Relaxed structures: Pnma La2TiO5(100) on Fd-3m Si(100)

1 cell of La2TiO5(100) on 3 of Si(100), with [010] along [011]; the film is strained by +1.3% and −2.0% in the plane and +0.3% along its normal. The learned potential PET-MAD placed the film on the substrate, for up to three pairs of terminations. DFT then relaxed up to 6 Å on each side of the interface, with the rest of the substrate held and the rest of the film rigid, and the same atoms of each slab alone.

The interface (6 H, 16 La, 40 O, 51 Si and 8 Ti atoms), relaxed in r2SCAN+rVV10:
121
Lattice="3.8403 0 0 0 11.5209 0 0 0 60.48" pbc="T T F"
H 1.923 1.66 7.645
H 1.923 5.5 7.645
H 1.923 9.34 7.645
H 1.915 3.691 8.795
H 1.915 7.531 8.795
H 1.915 11.371 8.795
Si 1.92 2.223 9.019
Si 1.92 6.063 9.019
Si 1.92 9.904 9.019
Si 3.839 1.896 10.31
Si 3.839 5.736 10.31
Si 3.839 9.576 10.31
Si 0 3.818 11.666
Si 0 7.658 11.666
Si 0 11.498 11.666
Si 1.92 0.002 13.022
Si 1.92 3.842 13.022
Si 1.92 7.683 13.022
Si 1.92 1.92 14.377
Si 1.92 5.76 14.377
Si 1.92 9.601 14.377
Si 0 1.92 15.735
Si 0 5.76 15.735
Si 0 9.601 15.735
Si 0 0 17.092
Si 0 3.84 17.092
Si 0 7.681 17.092
Si 1.92 0 18.45
Si 1.92 3.84 18.45
Si 1.92 7.681 18.45
Si 1.92 1.92 19.808
Si 1.92 5.76 19.808
Si 1.92 9.601 19.808
Si 0 1.92 21.166
Si 0 5.76 21.166
Si 0 9.601 21.166
Si 0 0 22.523
Si 0 3.84 22.523
Si 0 7.681 22.523
Si 1.92 0 23.881
Si 1.92 3.84 23.881
Si 1.92 7.681 23.881
Si 1.92 1.92 25.239
Si 1.92 5.76 25.239
Si 1.92 9.601 25.239
Si 0.001 1.914 26.594
Si 3.817 5.745 26.621
Si 0.018 9.624 26.605
Si 0.021 7.694 27.944
Si 0.166 0.023 27.986
Si 3.646 3.806 27.977
Si 1.946 7.814 29.333
Si 2.122 0.05 29.363
Si 1.666 3.705 29.381
Si 2.077 5.747 30.448
Si 2.139 9.685 30.761
Si 2.139 1.885 30.901
O 0.882 1.302 31.91
O 2.162 5.717 32.114
La 0.346 7.861 32.641
La 0.356 3.846 32.873
Ti 0.547 0.352 33.443
O 0.382 9.992 33.891
O 2.27 7.745 33.999
O 2.31 0.275 34.067
O 2.283 4.093 34.349
O 0.341 5.942 34.28
O 0.366 1.962 34.436
Ti 2.267 5.97 34.767
La 2.303 9.717 35.41
La 2.291 2.105 35.848
O 2.275 6.307 36.511
O 0.373 9.118 36.842
O 2.285 0.023 37.031
O 0.363 2.719 37.263
La 0.365 7.04 38.001
La 0.362 10.99 38.426
Ti 0.365 3.091 39.007
O 0.365 4.925 39.409
O 2.284 7.197 39.404
O 2.285 3.132 39.538
O 0.365 8.895 39.808
O 0.364 1.438 39.946
O 2.285 10.688 39.941
Ti 2.284 8.853 40.34
La 2.284 5.23 40.92
La 2.284 1.277 41.349
O 2.285 8.476 42.083
O 0.364 5.761 42.343
O 2.285 3.362 42.521
O 0.365 0.649 42.783
La 0.364 7.845 43.515
La 0.366 3.896 43.943
Ti 0.364 0.274 44.526
O 2.285 7.687 44.915
O 0.364 9.96 44.92
O 2.284 0.233 45.06
O 0.364 5.992 45.322
O 0.364 1.928 45.465
O 2.284 4.199 45.46
Ti 2.286 6.034 45.856
La 2.284 9.655 46.437
La 2.284 2.088 46.865
O 2.284 6.41 47.6
O 0.364 9.124 47.861
O 2.282 11.518 48.07
O 0.364 3.131 48.216
La 0.365 7.032 48.968
La 0.36 10.857 49.57
Ti 0.365 3.263 49.981
O 2.284 7.117 50.312
O 2.286 3.33 50.415
O 0.367 1.464 50.538
O 0.365 5.135 50.64
O 0.365 8.786 50.854
O 2.286 10.678 51.242
Ti 2.283 8.659 51.452
La 2.284 5.386 51.92
La 2.288 1.643 52.087
O 0.356 3.014 52.655
O 2.287 7.613 52.848

The strained slab of Pnma La2TiO5(100) alone (16 La, 40 O and 8 Ti atoms), relaxed in r2SCAN+rVV10:
64
Lattice="3.8403 0 0 0 11.5209 0 0 0 34.56" pbc="T T F"
O 0.347 1.524 6.856
O 2.265 6.044 7.097
La 0.346 7.511 7.611
La 0.347 3.796 7.803
Ti 0.347 0.496 8.258
O 0.346 9.99 8.457
O 2.267 0.37 8.86
O 2.267 4.036 9.12
O 2.267 7.703 9.109
O 0.346 5.846 9.303
O 0.346 2.032 9.39
Ti 2.267 5.905 9.721
La 2.267 9.813 10.148
La 2.266 2.119 10.749
O 2.267 6.083 11.483
O 0.346 9.146 11.62
O 2.266 0.037 11.876
O 0.346 2.733 12.106
La 0.347 7.054 12.843
La 0.345 11.004 13.268
Ti 0.347 3.106 13.85
O 2.267 7.212 14.247
O 0.348 4.939 14.251
O 2.268 3.146 14.381
O 0.347 8.909 14.651
O 0.347 1.452 14.788
O 2.268 10.702 14.784
Ti 2.267 8.867 15.183
La 2.267 5.244 15.763
La 2.267 1.291 16.192
O 2.268 8.49 16.925
O 0.346 5.775 17.186
O 2.268 3.376 17.363
O 0.347 0.663 17.625
La 0.346 7.859 18.358
La 0.348 3.91 18.786
Ti 0.347 0.288 19.369
O 2.268 7.701 19.758
O 0.346 9.974 19.762
O 2.267 0.247 19.902
O 0.347 6.006 20.165
O 0.347 1.942 20.307
O 2.267 4.213 20.303
Ti 2.268 6.048 20.699
La 2.267 9.669 21.279
La 2.267 2.102 21.708
O 2.267 6.424 22.443
O 0.347 9.138 22.704
O 2.264 0.011 22.913
O 0.347 3.145 23.058
La 0.347 7.046 23.81
La 0.343 10.871 24.413
Ti 0.347 3.277 24.824
O 2.267 7.131 25.154
O 2.268 3.344 25.258
O 0.349 1.478 25.381
O 0.348 5.149 25.482
O 0.348 8.8 25.696
O 2.268 10.692 26.085
Ti 2.266 8.672 26.295
La 2.267 5.4 26.763
La 2.271 1.657 26.93
O 0.339 3.028 27.498
O 2.27 7.627 27.69
